Relaxed crystal structures

RbTaI2Br4 (Ama2), relaxed in r2SCAN+rVV10:
{"group": "Ama2", "cell": {"a": 11.027, "b": 10.006, "c": 11.169}, "sites": [["Rb", "4a", 0, 0, 0.985], ["Ta", "4b", 0.25, 0.2607, 0.2409], ["I", "4b", 0.25, 0.1996, 0.4803], ["I", "4b", 0.25, -0.0132, 0.2033], ["Br", "4b", 0.25, 0.5086, 0.2868], ["Br", "4b", 0.25, 0.2967, 0.019], ["Br", "8c", 0.0216, 0.2646, 0.239]]}

K2TaNCl4 (P4mm), relaxed in r2SCAN+rVV10:
{"group": "P4mm", "cell": {"a": 7.008, "c": 4.066}, "sites": [["Ta", "1a", 0, 0, 0.04], ["N", "1a", 0, 0, 0.4802], ["Cl", "4d", 0.2473, 0.2473, 0.9818], ["K", "2c", 0.5, 0, 0.4867]]}

RbNaTaNCl4 (Ama2), relaxed in r2SCAN+rVV10:
{"group": "Ama2", "cell": {"a": 10.31, "b": 18.97, "c": 4.005}, "sites": [["Rb", "4a", 0, 0, 0.5], ["Na", "4b", 0.25, 0.8464, 0.027], ["Ta", "4b", 0.25, 0.13, 0.0534], ["N", "4b", 0.25, 0.1169, 0.4963], ["Cl", "4b", 0.25, -0.0073, -0.0001], ["Cl", "4b", 0.25, 0.2573, 0.0256], ["Cl", "8c", 0.0134, 0.1341, -0.0072]]}

RbCu2TaTe2Se2 (Ama2), relaxed in r2SCAN+rVV10:
{"group": "Ama2", "cell": {"a": 8.062, "b": 19.335, "c": 5.824}, "sites": [["Rb", "4b", 0.25, 0.1919, 0], ["Cu", "4a", 0, 0, 0.2369], ["Cu", "4b", 0.25, 0.3964, 0.2428], ["Ta", "4b", 0.25, 0.3931, 0.7352], ["Se", "4b", 0.25, 0.2941, 0.4898], ["Se", "4b", 0.25, 0.4975, 0.4961], ["Te", "8c", 0.0153, 0.1086, 0.4972]]}

K3TaSe4 (Ama2), relaxed in r2SCAN+rVV10:
{"group": "Ama2", "cell": {"a": 8.711, "b": 11.193, "c": 11.224}, "sites": [["K", "4a", 0, 0, 0], ["K", "4b", 0.25, 0.2532, 0.2307], ["K", "4b", 0.25, 0.537, 1], ["Ta", "4b", 0.25, 0.2587, 0.8487], ["Se", "4b", 0.25, 0.4163, 0.7051], ["Se", "4b", 0.25, 0.0555, 0.7807], ["Se", "8c", 0.0308, 0.2851, -0.0243]]}

CsK2TaSe4 (Ama2), relaxed in r2SCAN+rVV10:
{"group": "Ama2", "cell": {"a": 9.098, "b": 10.613, "c": 12.022}, "sites": [["K", "4a", 0, 0, 0], ["Cs", "4b", 0.25, 0.2136, 0.2272], ["K", "4b", 0.25, 0.56, 1.0471], ["Ta", "4b", 0.25, 0.2579, 0.8442], ["Se", "4b", 0.25, 0.3712, 0.6719], ["Se", "4b", 0.25, 0.0351, 0.8101], ["Se", "8c", 0.0401, 0.3071, 0.9557]]}

CsNaCuTaTe2Se2 (Ama2), relaxed in r2SCAN+rVV10:
{"group": "Ama2", "cell": {"a": 8.305, "b": 23.009, "c": 5.841}, "sites": [["Cs", "4b", 0.25, 0.2015, 0], ["Na", "4a", 0, 0, 0.3161], ["Cu", "4b", 0.25, 0.3774, 0.2426], ["Ta", "4b", 0.25, 0.3767, 0.7375], ["Se", "4b", 0.25, 0.2933, 0.496], ["Se", "4b", 0.25, 0.4623, 0.4986], ["Te", "8c", 1.0094, 0.1257, 0.4978]]}
